Relaxed crystal structures

LiBa2Fe2N3 (C2/c), relaxed in r2SCAN:
{"group": "C2/c", "cell": {"a": 6.883, "b": 11.778, "c": 6.788, "beta": 92.42}, "sites": [["Li", "4e", 0, 0.1866, 0.25], ["Ba", "8f", 0.246, 0.069, 0.902], ["Fe", "8f", 0.135, 0.2941, 0.6068], ["N", "4e", 0, 0.5992, 0.25], ["N", "8f", 0.1366, 0.1449, 0.502]]}

ThHfN2 (R-3m), relaxed in r2SCAN:
{"group": "R-3m", "cell": {"a": 3.317, "c": 17.693}, "sites": [["Th", "3a", 0, 0, 0], ["Hf", "3b", 0, 0, 0.5], ["N", "6c", 0, 0, 0.2338]]}
